Relaxed structures from a DFT study of an adlayer of NiCp on Ni/Si-terminated NiSi(111)

They can include metastable forms and reference structures, such as a clean host or a free molecule. Learned potentials proposed many of the starting structures, and made any amorphous part.

A slab (C25H25Ni61Si64), relaxed in rev-vdW-DF2 with the first 68 atoms held:
175
Lattice="12.7812 0 0 -2.3901 12.0786 0 0 0 27.5" pbc="T T F"
Si 12.391 1.375 6
Si 5.402 4.395 6
Si 11.195 7.415 6
Si 4.207 10.434 6
Ni 7.761 0.351 6.214
Ni 0.773 3.371 6.214
Ni 6.566 6.391 6.214
Ni -0.422 9.41 6.214
Si 2.795 2.331 6.349
Si 8.588 5.351 6.349
Si 1.6 8.37 6.349
Si 7.393 11.39 6.349
Si 8.068 2.721 6.425
Si 1.08 5.741 6.425
Si 6.873 8.76 6.425
Si -0.115 11.78 6.425
Ni 10.09 1.681 6.56
Ni 3.102 4.701 6.56
Ni 8.895 7.721 6.56
Ni 1.907 10.74 6.56
Si 5.46 0.657 6.774
Si 11.253 3.677 6.774
Si 4.265 6.697 6.774
Si 10.058 9.716 6.774
Ni 4.741 2.824 7.511
Ni 10.534 5.844 7.511
Ni 3.546 8.863 7.511
Ni 9.339 11.883 7.511
Ni 1.213 1.257 7.78
Ni 7.007 4.277 7.78
Ni 0.018 7.296 7.78
Ni 5.811 10.316 7.78
Si 7.483 0.404 8.517
Si 0.494 3.424 8.517
Si 6.288 6.443 8.517
Si -0.701 9.463 8.517
Ni 8.646 2.4 8.731
Ni 1.658 5.42 8.731
Ni 7.451 8.439 8.731
Ni 0.463 11.459 8.731
Si 10.668 1.36 8.866
Si 3.16 1.75 8.942
Si 3.68 4.379 8.866
Si 8.953 4.77 8.942
Si 9.473 7.399 8.866
Si 1.965 7.789 8.942
Si 2.485 10.419 8.866
Si 7.758 10.809 8.942
Ni 5.182 0.71 9.077
Ni 10.975 3.73 9.077
Ni 3.987 6.749 9.077
Ni 9.78 9.769 9.077
Si 6.345 2.706 9.291
Si -0.643 5.725 9.291
Si 5.15 8.745 9.291
Si -1.838 11.765 9.291
Ni -0.167 1.853 10.028
Ni 5.627 4.873 10.028
Ni -1.362 7.892 10.028
Ni 4.432 10.912 10.028
Ni 9.087 0.286 10.296
Ni 2.099 3.305 10.296
Ni 7.892 6.325 10.296
Ni 0.903 9.345 10.296
Si 8.368 2.453 11.033
Si 1.38 5.472 11.033
Si 7.173 8.492 11.033
Si 0.185 11.512 11.033
Ni 3.717 1.423 11.248
Ni 9.519 4.468 11.269
Ni 2.55 7.477 11.309
Ni 8.302 10.506 11.28
Si 5.719 0.362 11.432
Si 11.511 3.38 11.405
Si 4.557 6.385 11.443
Si 10.312 9.42 11.397
Si 11.031 0.773 11.454
Si 4.058 3.764 11.477
Si 9.849 6.804 11.457
Si 2.827 9.837 11.491
Ni 6.065 2.738 11.61
Ni -0.914 5.736 11.579
Ni 4.85 8.751 11.56
Ni -2.115 11.784 11.605
Si 0.258 7.735 11.744
Si 1.447 1.715 11.798
Si 7.246 4.749 11.782
Si 5.979 10.804 11.754
Ni 0.672 3.869 12.489
Ni -0.514 9.887 12.467
Ni 7.619 0.934 12.574
Ni 6.498 6.95 12.637
Ni 2.914 5.258 12.781
Ni 8.77 8.339 12.803
Ni 9.944 2.332 12.851
Ni 1.689 11.392 12.906
Si 7.796 10.336 13.612
Ni 11.476 0.328 13.696
Si 3.454 1.434 13.662
Si 9.141 4.381 13.67
Ni 10.394 6.381 13.663
Si 2.23 7.295 13.732
Ni 3.3 9.429 13.696
Ni 4.479 3.481 13.821
Si 11.921 2.639 13.929
Ni -0.066 7.638 13.948
Si 5.393 8.524 13.879
Ni 5.569 10.76 13.941
Ni 1.082 1.523 13.992
Si 6.513 2.475 14.03
Ni 6.833 4.717 13.97
Si -0.277 5.408 13.971
Si 4.836 5.816 13.997
Si 10.762 8.677 14.009
Si -1.753 11.236 13.995
Si 3.62 11.809 13.988
Si 9.276 0.556 14.132
Si 1.034 9.602 14.194
Si 2.167 3.625 14.309
Si 8.167 6.674 14.309
Ni 9.383 9.966 15.089
Ni 0.253 11.735 15.095
Ni 3.971 7.453 15.34
Ni 7.415 0.853 15.481
Ni 0.184 3.825 15.626
C 8.007 7.396 16.145
H 7.049 9.446 16.142
C 7.985 8.9 16.26
H 9.97 1.662 16.495
H 10.284 3.85 16.502
H 7.063 6.96 16.5
H 3.582 1.876 16.743
H 7.845 3.348 16.711
H 3.04 5.195 16.721
H 1.501 7.433 16.746
H 2.662 11.7 16.723
C 3.202 0.86 16.832
C 8.965 1.394 16.802
H -1.068 6.126 16.755
C 1.585 11.752 16.832
C 1.821 0.482 16.888
H 0.973 1.153 16.865
C 7.854 2.286 16.947
C 11.291 3.922 16.904
C 3.376 6.21 16.919
C 2.573 7.39 16.931
C 0.691 10.632 16.887
C -0.64 11.141 16.931
C -0.737 5.131 17.041
C 9.186 7.005 16.967
H 0.963 9.587 16.994
H -1.545 10.544 16.97
H 9.504 5.974 17.1
C 9.075 9.306 17.061
H 5.566 5.91 17.233
C 4.728 6.6 17.165
C 3.436 8.503 17.19
H 3.143 9.545 17.246
C 8.55 0.098 17.265
C 4.759 8.014 17.346
H 6.78 11.284 17.285
C 12.091 2.848 17.407
C 6.763 1.533 17.475
H 11.802 1.801 17.454
C 9.81 8.107 17.461
C 0.519 4.793 17.607
H 5.639 8.613 17.561
H 9.133 10.258 17.597
C 7.206 0.193 17.683
H 5.777 1.927 17.706
C 0.55 3.388 17.828
H 1.298 5.49 17.885
H 10.72 8.113 18.063
H 4.227 11.457 18.096
H 1.383 2.835 18.255

A slab (C25H25Ni61Si64), relaxed in rev-vdW-DF2 with the first 68 atoms held:
175
Lattice="12.7812 0 0 -2.3901 12.0786 0 0 0 27.5" pbc="T T F"
Si 12.391 1.375 6
Si 5.402 4.395 6
Si 11.195 7.415 6
Si 4.207 10.434 6
Ni 7.761 0.351 6.214
Ni 0.773 3.371 6.214
Ni 6.566 6.391 6.214
Ni -0.422 9.41 6.214
Si 2.795 2.331 6.349
Si 8.588 5.351 6.349
Si 1.6 8.37 6.349
Si 7.393 11.39 6.349
Si 8.068 2.721 6.425
Si 1.08 5.741 6.425
Si 6.873 8.76 6.425
Si -0.115 11.78 6.425
Ni 10.09 1.681 6.56
Ni 3.102 4.701 6.56
Ni 8.895 7.721 6.56
Ni 1.907 10.74 6.56
Si 5.46 0.657 6.774
Si 11.253 3.677 6.774
Si 4.265 6.697 6.774
Si 10.058 9.716 6.774
Ni 4.741 2.824 7.511
Ni 10.534 5.844 7.511
Ni 3.546 8.863 7.511
Ni 9.339 11.883 7.511
Ni 1.213 1.257 7.78
Ni 7.007 4.277 7.78
Ni 0.018 7.296 7.78
Ni 5.811 10.316 7.78
Si 7.483 0.404 8.517
Si 0.494 3.424 8.517
Si 6.288 6.443 8.517
Si -0.701 9.463 8.517
Ni 8.646 2.4 8.731
Ni 1.658 5.42 8.731
Ni 7.451 8.439 8.731
Ni 0.463 11.459 8.731
Si 10.668 1.36 8.866
Si 3.16 1.75 8.942
Si 3.68 4.379 8.866
Si 8.953 4.77 8.942
Si 9.473 7.399 8.866
Si 1.965 7.789 8.942
Si 2.485 10.419 8.866
Si 7.758 10.809 8.942
Ni 5.182 0.71 9.077
Ni 10.975 3.73 9.077
Ni 3.987 6.749 9.077
Ni 9.78 9.769 9.077
Si 6.345 2.706 9.291
Si -0.643 5.725 9.291
Si 5.15 8.745 9.291
Si -1.838 11.765 9.291
Ni -0.167 1.853 10.028
Ni 5.627 4.873 10.028
Ni -1.362 7.892 10.028
Ni 4.432 10.912 10.028
Ni 9.087 0.286 10.296
Ni 2.099 3.305 10.296
Ni 7.892 6.325 10.296
Ni 0.903 9.345 10.296
Si 8.368 2.453 11.033
Si 1.38 5.472 11.033
Si 7.173 8.492 11.033
Si 0.185 11.512 11.033
Ni 3.717 1.423 11.249
Ni 9.519 4.467 11.268
Ni 2.55 7.477 11.31
Ni 8.302 10.506 11.281
Si 5.719 0.362 11.432
Si 11.511 3.38 11.404
Si 4.557 6.385 11.443
Si 10.312 9.42 11.397
Si 11.032 0.772 11.453
Si 4.058 3.764 11.476
Si 9.849 6.803 11.457
Si 2.827 9.836 11.49
Ni 6.065 2.737 11.609
Ni -0.913 5.735 11.579
Ni 4.85 8.75 11.56
Ni -2.115 11.783 11.605
Si 0.258 7.734 11.744
Si 1.447 1.715 11.798
Si 7.246 4.748 11.781
Si 5.979 10.804 11.754
Ni 0.672 3.868 12.488
Ni -0.513 9.886 12.467
Ni 7.619 0.933 12.573
Ni 6.499 6.949 12.637
Ni 2.914 5.256 12.781
Ni 8.77 8.338 12.803
Ni 9.943 2.33 12.851
Ni 1.689 11.39 12.906
Si 7.795 10.333 13.612
Ni 11.476 0.325 13.694
Si 3.454 1.43 13.666
Si 9.142 4.379 13.669
Ni 10.396 6.378 13.663
Si 2.231 7.293 13.736
Ni 3.302 9.427 13.696
Ni 4.479 3.479 13.819
Si 11.92 2.636 13.926
Ni -0.065 7.635 13.95
Si 5.395 8.523 13.879
Ni 5.568 10.758 13.942
Ni 1.081 1.521 13.992
Si 6.513 2.474 14.028
Ni 6.834 4.715 13.969
Si -0.277 5.403 13.975
Si 4.837 5.813 13.994
Si 10.763 8.675 14.007
Si -1.753 11.235 13.994
Si 3.62 11.807 13.989
Si 9.276 0.554 14.132
Si 1.036 9.598 14.192
Si 2.168 3.621 14.306
Si 8.169 6.672 14.308
Ni 9.384 9.964 15.088
Ni 0.251 11.73 15.095
Ni 3.977 7.449 15.341
Ni 7.415 0.854 15.479
Ni 0.189 3.813 15.625
C 8.016 7.392 16.146
H 7.055 9.441 16.147
C 7.991 8.896 16.262
H 9.968 1.666 16.491
H 10.292 3.859 16.512
H 7.075 6.953 16.505
H 7.844 3.353 16.699
H 3.046 5.185 16.705
H 2.659 11.765 16.724
C 3.152 0.85 16.85
C 8.963 1.399 16.799
H 3.492 1.882 16.777
H -1.033 6.118 16.78
H 1.517 7.427 16.768
C 1.582 11.774 16.833
C 1.787 0.418 16.902
H 0.912 1.053 16.889
C 7.853 2.292 16.94
C 11.301 3.917 16.91
C 3.387 6.195 16.913
C 2.59 7.379 16.944
C 0.733 10.62 16.873
C -0.618 11.074 16.924
C 9.199 7.002 16.962
H 1.046 9.586 16.968
H -1.498 10.441 16.954
C -0.712 5.116 17.055
H 9.52 5.971 17.092
C 9.084 9.302 17.06
H 5.577 5.881 17.206
C 4.743 6.577 17.152
C 3.461 8.485 17.207
C 8.548 0.105 17.269
C 4.782 7.988 17.348
H 3.175 9.529 17.278
H 6.778 11.291 17.293
H 11.789 1.786 17.439
C 12.091 2.829 17.399
C 6.761 1.542 17.471
C 9.821 8.104 17.457
C 0.543 4.758 17.612
H 5.666 8.58 17.564
H 9.144 10.255 17.594
C 7.204 0.202 17.686
H 5.774 1.936 17.697
C 0.559 3.35 17.819
H 1.331 5.444 17.893
H 10.732 8.111 18.057
H 4.224 11.468 18.101
H 1.386 2.783 18.237

A slab (C25H25Ni61Si64), relaxed in rev-vdW-DF2 with the first 68 atoms held:
175
Lattice="12.7812 0 0 -2.3901 12.0786 0 0 0 27.5" pbc="T T F"
Si 12.391 1.375 6
Si 5.402 4.395 6
Si 11.195 7.415 6
Si 4.207 10.434 6
Ni 7.761 0.351 6.214
Ni 0.773 3.371 6.214
Ni 6.566 6.391 6.214
Ni -0.422 9.41 6.214
Si 2.795 2.331 6.349
Si 8.588 5.351 6.349
Si 1.6 8.37 6.349
Si 7.393 11.39 6.349
Si 8.068 2.721 6.425
Si 1.08 5.741 6.425
Si 6.873 8.76 6.425
Si -0.115 11.78 6.425
Ni 10.09 1.681 6.56
Ni 3.102 4.701 6.56
Ni 8.895 7.721 6.56
Ni 1.907 10.74 6.56
Si 5.46 0.657 6.774
Si 11.253 3.677 6.774
Si 4.265 6.697 6.774
Si 10.058 9.716 6.774
Ni 4.741 2.824 7.511
Ni 10.534 5.844 7.511
Ni 3.546 8.863 7.511
Ni 9.339 11.883 7.511
Ni 1.213 1.257 7.78
Ni 7.007 4.277 7.78
Ni 0.018 7.296 7.78
Ni 5.811 10.316 7.78
Si 7.483 0.404 8.517
Si 0.494 3.424 8.517
Si 6.288 6.443 8.517
Si -0.701 9.463 8.517
Ni 8.646 2.4 8.731
Ni 1.658 5.42 8.731
Ni 7.451 8.439 8.731
Ni 0.463 11.459 8.731
Si 10.668 1.36 8.866
Si 3.16 1.75 8.942
Si 3.68 4.379 8.866
Si 8.953 4.77 8.942
Si 9.473 7.399 8.866
Si 1.965 7.789 8.942
Si 2.485 10.419 8.866
Si 7.758 10.809 8.942
Ni 5.182 0.71 9.077
Ni 10.975 3.73 9.077
Ni 3.987 6.749 9.077
Ni 9.78 9.769 9.077
Si 6.345 2.706 9.291
Si -0.643 5.725 9.291
Si 5.15 8.745 9.291
Si -1.838 11.765 9.291
Ni -0.167 1.853 10.028
Ni 5.627 4.873 10.028
Ni -1.362 7.892 10.028
Ni 4.432 10.912 10.028
Ni 9.087 0.286 10.296
Ni 2.099 3.305 10.296
Ni 7.892 6.325 10.296
Ni 0.903 9.345 10.296
Si 8.368 2.453 11.033
Si 1.38 5.472 11.033
Si 7.173 8.492 11.033
Si 0.185 11.512 11.033
Ni 3.717 1.423 11.248
Ni 9.519 4.468 11.269
Ni 2.55 7.477 11.309
Ni 8.302 10.506 11.28
Si 5.719 0.362 11.432
Si 11.511 3.38 11.405
Si 4.557 6.385 11.443
Si 10.312 9.42 11.397
Si 11.031 0.773 11.454
Si 4.058 3.764 11.477
Si 9.849 6.804 11.457
Si 2.827 9.837 11.491
Ni 6.065 2.738 11.61
Ni -0.914 5.736 11.579
Ni 4.85 8.751 11.56
Ni -2.115 11.784 11.605
Si 0.258 7.735 11.744
Si 1.447 1.715 11.798
Si 7.246 4.749 11.782
Si 5.979 10.804 11.754
Ni 0.672 3.869 12.489
Ni -0.514 9.887 12.467
Ni 7.619 0.935 12.574
Ni 6.498 6.95 12.637
Ni 2.914 5.258 12.781
Ni 8.77 8.34 12.803
Ni 9.944 2.332 12.851
Ni 1.689 11.393 12.906
Si 7.796 10.336 13.612
Ni 11.477 0.328 13.696
Si 3.454 1.434 13.663
Si 9.142 4.381 13.669
Ni 10.395 6.381 13.663
Si 2.23 7.296 13.733
Ni 3.301 9.43 13.696
Ni 4.48 3.482 13.821
Si 11.92 2.639 13.929
Ni -0.065 7.639 13.949
Si 5.394 8.525 13.879
Ni 5.569 10.76 13.942
Ni 1.082 1.524 13.992
Si 6.513 2.476 14.03
Ni 6.833 4.718 13.97
Si -0.276 5.408 13.971
Si 4.836 5.816 13.997
Si 10.762 8.677 14.009
Si -1.752 11.237 13.995
Si 3.621 11.809 13.989
Si 9.276 0.556 14.132
Si 1.034 9.602 14.195
Si 2.167 3.626 14.309
Si 8.168 6.675 14.309
Ni 9.384 9.967 15.089
Ni 0.252 11.737 15.096
Ni 3.973 7.454 15.34
Ni 7.416 0.854 15.481
Ni 0.185 3.825 15.625
C 8.009 7.397 16.146
H 7.05 9.447 16.143
C 7.986 8.902 16.26
H 9.971 1.661 16.496
H 10.285 3.853 16.503
H 7.065 6.96 16.5
H 3.564 1.883 16.748
H 7.849 3.352 16.705
H 3.041 5.196 16.72
H 2.661 11.718 16.723
C 3.192 0.863 16.835
C 8.965 1.397 16.802
H -1.061 6.127 16.758
H 1.505 7.435 16.751
C 1.584 11.761 16.833
C 1.814 0.475 16.891
H 0.961 1.138 16.869
C 7.856 2.29 16.945
C 11.293 3.924 16.905
C 3.378 6.21 16.92
C 2.577 7.391 16.934
C 0.7 10.635 16.887
C -0.636 11.133 16.931
C -0.732 5.131 17.043
C 9.188 7.006 16.966
H 0.981 9.592 16.992
H -1.535 10.528 16.97
H 9.506 5.975 17.1
C 9.077 9.307 17.061
H 5.568 5.907 17.229
C 4.731 6.598 17.163
C 3.443 8.502 17.193
C 8.547 0.102 17.269
C 4.764 8.011 17.346
H 3.151 9.545 17.251
H 6.776 11.287 17.292
C 12.092 2.847 17.405
C 6.763 1.541 17.473
H 11.8 1.8 17.451
C 9.812 8.109 17.461
C 0.523 4.79 17.607
H 5.646 8.608 17.561
H 9.135 10.26 17.596
C 7.203 0.201 17.685
H 5.777 1.937 17.702
C 0.552 3.384 17.826
H 1.304 5.485 17.885
H 10.721 8.115 18.063
H 4.223 11.467 18.101
H 1.384 2.829 18.251

A slab (C25H25Ni61Si64), relaxed in rev-vdW-DF2 with the first 68 atoms held:
175
Lattice="12.7812 0 0 -2.3901 12.0786 0 0 0 27.5" pbc="T T F"
Si 12.391 1.375 6
Si 5.402 4.395 6
Si 11.195 7.415 6
Si 4.207 10.434 6
Ni 7.761 0.351 6.214
Ni 0.773 3.371 6.214
Ni 6.566 6.391 6.214
Ni -0.422 9.41 6.214
Si 2.795 2.331 6.349
Si 8.588 5.351 6.349
Si 1.6 8.37 6.349
Si 7.393 11.39 6.349
Si 8.068 2.721 6.425
Si 1.08 5.741 6.425
Si 6.873 8.76 6.425
Si -0.115 11.78 6.425
Ni 10.09 1.681 6.56
Ni 3.102 4.701 6.56
Ni 8.895 7.721 6.56
Ni 1.907 10.74 6.56
Si 5.46 0.657 6.774
Si 11.253 3.677 6.774
Si 4.265 6.697 6.774
Si 10.058 9.716 6.774
Ni 4.741 2.824 7.511
Ni 10.534 5.844 7.511
Ni 3.546 8.863 7.511
Ni 9.339 11.883 7.511
Ni 1.213 1.257 7.78
Ni 7.007 4.277 7.78
Ni 0.018 7.296 7.78
Ni 5.811 10.316 7.78
Si 7.483 0.404 8.517
Si 0.494 3.424 8.517
Si 6.288 6.443 8.517
Si -0.701 9.463 8.517
Ni 8.646 2.4 8.731
Ni 1.658 5.42 8.731
Ni 7.451 8.439 8.731
Ni 0.463 11.459 8.731
Si 10.668 1.36 8.866
Si 3.16 1.75 8.942
Si 3.68 4.379 8.866
Si 8.953 4.77 8.942
Si 9.473 7.399 8.866
Si 1.965 7.789 8.942
Si 2.485 10.419 8.866
Si 7.758 10.809 8.942
Ni 5.182 0.71 9.077
Ni 10.975 3.73 9.077
Ni 3.987 6.749 9.077
Ni 9.78 9.769 9.077
Si 6.345 2.706 9.291
Si -0.643 5.725 9.291
Si 5.15 8.745 9.291
Si -1.838 11.765 9.291
Ni -0.167 1.853 10.028
Ni 5.627 4.873 10.028
Ni -1.362 7.892 10.028
Ni 4.432 10.912 10.028
Ni 9.087 0.286 10.296
Ni 2.099 3.305 10.296
Ni 7.892 6.325 10.296
Ni 0.903 9.345 10.296
Si 8.368 2.453 11.033
Si 1.38 5.472 11.033
Si 7.173 8.492 11.033
Si 0.185 11.512 11.033
Ni 3.717 1.423 11.248
Ni 9.519 4.468 11.269
Ni 2.55 7.477 11.31
Ni 8.302 10.506 11.28
Si 5.719 0.362 11.431
Si 11.511 3.381 11.404
Si 4.557 6.385 11.443
Si 10.312 9.42 11.397
Si 11.032 0.773 11.455
Si 4.058 3.764 11.477
Si 9.849 6.804 11.457
Si 2.827 9.837 11.49
Ni 6.065 2.738 11.61
Ni -0.914 5.736 11.579
Ni 4.85 8.751 11.56
Ni -2.115 11.783 11.605
Si 0.258 7.735 11.743
Si 1.447 1.715 11.798
Si 7.246 4.749 11.782
Si 5.979 10.804 11.754
Ni 0.672 3.868 12.487
Ni -0.514 9.887 12.467
Ni 7.618 0.935 12.575
Ni 6.498 6.95 12.637
Ni 2.914 5.258 12.781
Ni 8.77 8.339 12.803
Ni 9.945 2.332 12.851
Ni 1.689 11.392 12.906
Si 7.797 10.336 13.611
Ni 11.477 0.329 13.697
Si 3.454 1.433 13.663
Si 9.141 4.381 13.67
Ni 10.395 6.38 13.662
Si 2.23 7.295 13.733
Ni 3.301 9.429 13.696
Ni 4.479 3.481 13.821
Si 11.923 2.641 13.93
Ni -0.066 7.637 13.948
Si 5.394 8.524 13.879
Ni 5.569 10.759 13.94
Ni 1.082 1.521 13.992
Si 6.512 2.476 14.03
Ni 6.833 4.718 13.971
Si -0.276 5.406 13.972
Si 4.836 5.816 13.997
Si 10.762 8.676 14.008
Si -1.753 11.235 13.995
Si 3.62 11.808 13.988
Si 9.276 0.556 14.13
Si 1.034 9.6 14.193
Si 2.165 3.625 14.309
Si 8.168 6.674 14.309
Ni 9.383 9.966 15.089
Ni 0.253 11.732 15.095
Ni 3.973 7.453 15.34
Ni 7.415 0.853 15.479
Ni 0.186 3.826 15.629
C 8.012 7.396 16.146
H 7.049 9.443 16.144
C 7.986 8.9 16.261
H 9.949 1.724 16.483
H 10.288 3.878 16.507
H 7.069 6.957 16.503
H 3.583 1.869 16.749
H 7.785 3.352 16.735
H 3.053 5.189 16.717
H 1.504 7.419 16.748
H 2.661 11.692 16.73
C 3.202 0.853 16.835
C 8.954 1.428 16.796
H -1.041 6.137 16.77
C 1.585 11.745 16.836
C 1.821 0.477 16.889
H 0.973 1.147 16.865
C 11.296 3.937 16.909
C 3.384 6.205 16.918
C 2.576 7.381 16.933
C 0.69 10.626 16.887
C -0.641 11.135 16.929
C 7.822 2.288 16.958
C 9.194 7.008 16.966
H 0.961 9.58 16.992
H -1.546 10.539 16.966
C -0.72 5.138 17.052
H 9.515 5.978 17.098
C 9.076 9.308 17.06
C 8.575 0.115 17.243
H 5.575 5.914 17.231
C 4.734 6.601 17.164
C 3.434 8.497 17.193
H 6.829 11.317 17.247
C 4.759 8.014 17.348
H 3.135 9.537 17.253
H 11.787 1.807 17.446
C 12.086 2.852 17.405
C 6.753 1.501 17.482
C 9.815 8.111 17.46
C 0.533 4.784 17.615
H 5.637 8.617 17.564
H 9.132 10.26 17.597
C 7.23 0.169 17.668
H 5.759 1.866 17.725
C 0.55 3.377 17.829
H 1.32 5.471 17.896
H 10.725 8.12 18.061
H 4.274 11.412 18.07
H 1.378 2.815 18.253

A slab (C30H30Ni62Si64), relaxed in rev-vdW-DF2 with the first 68 atoms held:
186
Lattice="12.7812 0 0 -2.3901 12.0786 0 0 0 27.5" pbc="T T F"
Si 12.391 1.375 6
Si 5.402 4.395 6
Si 11.195 7.415 6
Si 4.207 10.434 6
Ni 7.761 0.351 6.214
Ni 0.773 3.371 6.214
Ni 6.566 6.391 6.214
Ni -0.422 9.41 6.214
Si 2.795 2.331 6.349
Si 8.588 5.351 6.349
Si 1.6 8.37 6.349
Si 7.393 11.39 6.349
Si 8.068 2.721 6.425
Si 1.08 5.741 6.425
Si 6.873 8.76 6.425
Si -0.115 11.78 6.425
Ni 10.09 1.681 6.56
Ni 3.102 4.701 6.56
Ni 8.895 7.721 6.56
Ni 1.907 10.74 6.56
Si 5.46 0.657 6.774
Si 11.253 3.677 6.774
Si 4.265 6.697 6.774
Si 10.058 9.716 6.774
Ni 4.741 2.824 7.511
Ni 10.534 5.844 7.511
Ni 3.546 8.863 7.511
Ni 9.339 11.883 7.511
Ni 1.213 1.257 7.78
Ni 7.007 4.277 7.78
Ni 0.018 7.296 7.78
Ni 5.811 10.316 7.78
Si 7.483 0.404 8.517
Si 0.494 3.424 8.517
Si 6.288 6.443 8.517
Si -0.701 9.463 8.517
Ni 8.646 2.4 8.731
Ni 1.658 5.42 8.731
Ni 7.451 8.439 8.731
Ni 0.463 11.459 8.731
Si 10.668 1.36 8.866
Si 3.16 1.75 8.942
Si 3.68 4.379 8.866
Si 8.953 4.77 8.942
Si 9.473 7.399 8.866
Si 1.965 7.789 8.942
Si 2.485 10.419 8.866
Si 7.758 10.809 8.942
Ni 5.182 0.71 9.077
Ni 10.975 3.73 9.077
Ni 3.987 6.749 9.077
Ni 9.78 9.769 9.077
Si 6.345 2.706 9.291
Si -0.643 5.725 9.291
Si 5.15 8.745 9.291
Si -1.838 11.765 9.291
Ni -0.167 1.853 10.028
Ni 5.627 4.873 10.028
Ni -1.362 7.892 10.028
Ni 4.432 10.912 10.028
Ni 9.087 0.286 10.296
Ni 2.099 3.305 10.296
Ni 7.892 6.325 10.296
Ni 0.903 9.345 10.296
Si 8.368 2.453 11.033
Si 1.38 5.472 11.033
Si 7.173 8.492 11.033
Si 0.185 11.512 11.033
Ni 3.734 1.44 11.208
Ni 9.538 4.448 11.25
Ni 2.536 7.492 11.309
Ni 8.334 10.501 11.266
Si 5.759 0.391 11.384
Si 11.56 3.386 11.41
Si 4.047 3.81 11.425
Si 4.561 6.434 11.394
Si 10.333 9.425 11.402
Si 11.054 0.753 11.451
Si 9.859 6.785 11.46
Si 2.83 9.839 11.487
Ni 6.072 2.738 11.572
Ni -0.923 5.73 11.569
Ni 4.859 8.783 11.615
Ni -2.101 11.793 11.608
Si 1.445 1.733 11.799
Si 7.238 4.749 11.774
Si 0.255 7.764 11.825
Si 6.033 10.794 11.781
Ni -0.531 9.938 12.537
Ni 7.665 0.91 12.599
Ni 0.698 3.943 12.635
Ni 6.481 6.96 12.604
Ni 9.937 2.288 12.748
Ni 2.942 5.353 12.842
Ni 8.743 8.327 12.751
Ni 1.735 11.418 12.799
Si 3.532 1.51 13.517
Ni 4.625 3.495 13.63
Ni 11.52 0.426 13.706
Si 9.23 4.362 13.659
Ni 10.353 6.493 13.726
Si 2.17 7.335 13.737
Ni 3.281 9.422 13.734
Si 7.983 10.381 13.655
Si -0.381 5.536 13.912
Si 4.866 5.755 13.89
Si 3.651 11.719 13.894
Ni 1.049 1.723 14.039
Si 6.614 2.493 13.997
Si 11.829 2.819 13.967
Ni 6.923 4.712 13.973
Ni -0.127 7.8 14.023
Si 5.357 8.531 14.01
Si 10.632 8.848 14.027
Ni 5.698 10.738 13.984
Si -1.634 11.448 13.985
Si 2.392 3.622 14.233
Si 9.327 0.647 14.282
Si 8.158 6.678 14.274
Si 0.957 9.955 14.379
Ni 0.309 12.062 14.898
Ni 7.311 0.774 15.296
Ni 10.912 4.447 15.326
Ni 6.163 6.842 15.283
Ni 9.593 10.454 15.34
Ni 1.762 8.392 15.703
C 1.194 2.065 16.134
C 2.114 3.258 16.179
H 8.47 3.328 16.33
H 7.247 9.225 16.346
H 0.155 2.166 16.436
H 4.249 5.556 16.538
C 1.967 0.916 16.581
H 1.722 4.188 16.615
H 3.077 11.437 16.578
C 3.377 2.74 16.71
C 9.397 3.791 16.657
C 8.137 9.749 16.681
H 7.461 11.877 16.736
H 4.264 3.353 16.849
H 0.701 6.015 16.85
H 8.842 5.95 16.794
H -0.827 8.232 16.788
C 3.285 1.38 16.93
H 10.769 2.04 16.88
C 10.619 3.116 16.939
C 9.601 5.181 16.911
C 5.199 5.914 16.931
C 8.255 11.155 16.893
H 1.504 0.044 17.038
H 5.847 2.027 17.003
H 4.853 8.14 17.044
H 9.624 8.096 16.961
C 9.396 9.159 16.994
C 3.982 11.909 16.961
C 1.028 7.013 17.125
C 0.213 8.188 17.09
C 6.578 1.247 17.186
C 5.527 7.3 17.203
H 4.07 0.76 17.356
C 11.571 4.099 17.381
C 10.927 5.365 17.376
C 10.278 10.21 17.418
C 9.561 11.431 17.373
C 1.031 9.291 17.506
C 2.323 7.386 17.571
H 0.722 10.33 17.583
H 12.326 0.333 17.651
H -0.199 3.901 17.725
H 6.149 4.022 17.686
C 6.11 5.109 17.681
H 11.372 6.306 17.68
H 5.136 10.142 17.725
C 4.98 11.218 17.716
H 3.149 6.713 17.761
C 2.329 8.793 17.795
H -1.48 10.08 17.756
C 7.68 1.368 18.088
C 6.619 7.288 18.125
H 3.161 9.383 18.168
C 8.133 0.082 18.423
C 6.947 5.956 18.424
H 8.082 2.304 18.471
H 7.102 8.169 18.541
H 7.748 5.633 19.086
H 6.582 11.933 19.079
